Relaxed point defects in Y2Zr2N3 (C2/m)

Each is one defect in a periodic cell, named by the atoms that it adds and removes. Nearby atoms may have rearranged, and its site needn't be the most stable one. Unless it was free, the lattice is the bulk crystal's, which may come from another functional.

One Zr vacancy (N27Y18Zr17, net moment 0.8 μB), relaxed in r2SCAN:
62
Lattice="0 -10.1976 0 -7.2242 5.0988 5.5658 -9.9823 0 -5.5481" pbc="T T T"
N -9.971 -6.829 -5.528
N -9.971 -3.369 -5.528
N -7.449 -8.31 -4.081
N -7.507 -5.099 -4.094
N -7.449 -1.887 -4.081
Zr -8.84 -6.78 -3.617
Zr -8.84 -3.418 -3.617
Zr -6.865 -8.556 -1.964
Zr -6.865 -1.642 -1.964
Zr -12.558 -6.808 -1.936
Zr -6.817 -5.099 -1.901
Zr -12.558 -3.389 -1.936
Zr -12.597 0 -1.935
N -8.194 -6.821 -1.458
N -8.194 -3.377 -1.458
N -13.966 -5.099 -1.377
N -13.953 -1.709 -1.417
N -13.953 1.709 -1.417
N -8.122 0 -1.311
Y -4.152 -6.806 -0.788
Y -9.902 -5.099 -0.793
Y -4.152 -3.392 -0.788
Y -9.863 -1.671 -0.779
Y -15.632 0 -0.802
Y -4.164 0 -0.794
Y -9.863 1.671 -0.779
Y -15.619 -3.431 -0.708
Y -15.619 3.431 -0.708
N -5.733 -5.099 0.019
N -11.476 -3.403 0.018
N -5.729 -1.7 0.012
N -11.449 0 -0.018
N -5.729 1.7 0.012
N -11.476 3.403 0.018
Y -1.551 -8.534 0.8
Y -7.328 -6.798 0.805
Y -13.119 -5.099 0.846
Y -1.585 -5.099 0.813
Y -7.328 -3.399 0.805
Y -13.011 -1.679 0.805
Y -1.551 -1.664 0.8
Y -13.011 1.679 0.805
Y -7.306 0 0.866
N -3.259 -6.809 1.45
N -9.03 -5.099 1.397
N -3.259 -3.388 1.45
N -9.004 -1.705 1.447
N -3.254 0 1.447
N -9.004 1.705 1.447
Zr -4.633 -5.099 1.973
Zr -10.389 -3.396 1.953
Zr -4.644 -1.713 1.962
Zr -10.378 0 1.985
Zr -4.644 1.713 1.962
Zr -10.389 3.396 1.953
Zr -8.337 -5.099 3.594
Zr -8.323 -1.688 3.617
Zr -8.323 1.688 3.617
N -9.692 -3.402 4.136
N -9.696 0 4.148
N -9.692 3.402 4.136
N -7.305 -5.099 5.374
